Relaxed crystal structures

FeO(OH) (P212121), relaxed in r2SCAN+U:
{"group": "P2_12_12_1", "cell": {"a": 5.36, "b": 5.031, "c": 8.107}, "sites": [["Fe", "4a", 0.0036, 0.6536, 0.6283], ["O", "4a", 0.2542, 0.1091, 0.0333], ["O", "4a", 0.1173, 0.3275, 0.6894], ["H", "4a", 0.2827, 0.9261, 0.078]]}

Fe3O3(AsO4) (R3m), relaxed in r2SCAN+U:
{"group": "R3m", "cell": {"a": 8.122, "c": 7.006}, "sites": [["Fe", "9b", 0.1283, 0.8717, 0.393], ["As", "3a", 0, 0, -0.0136], ["O", "3a", 0, 0, 0.2328], ["O", "9b", 0.8726, 0.1274, 0.5042], ["O", "9b", 0.8853, 0.1147, 0.93]]}
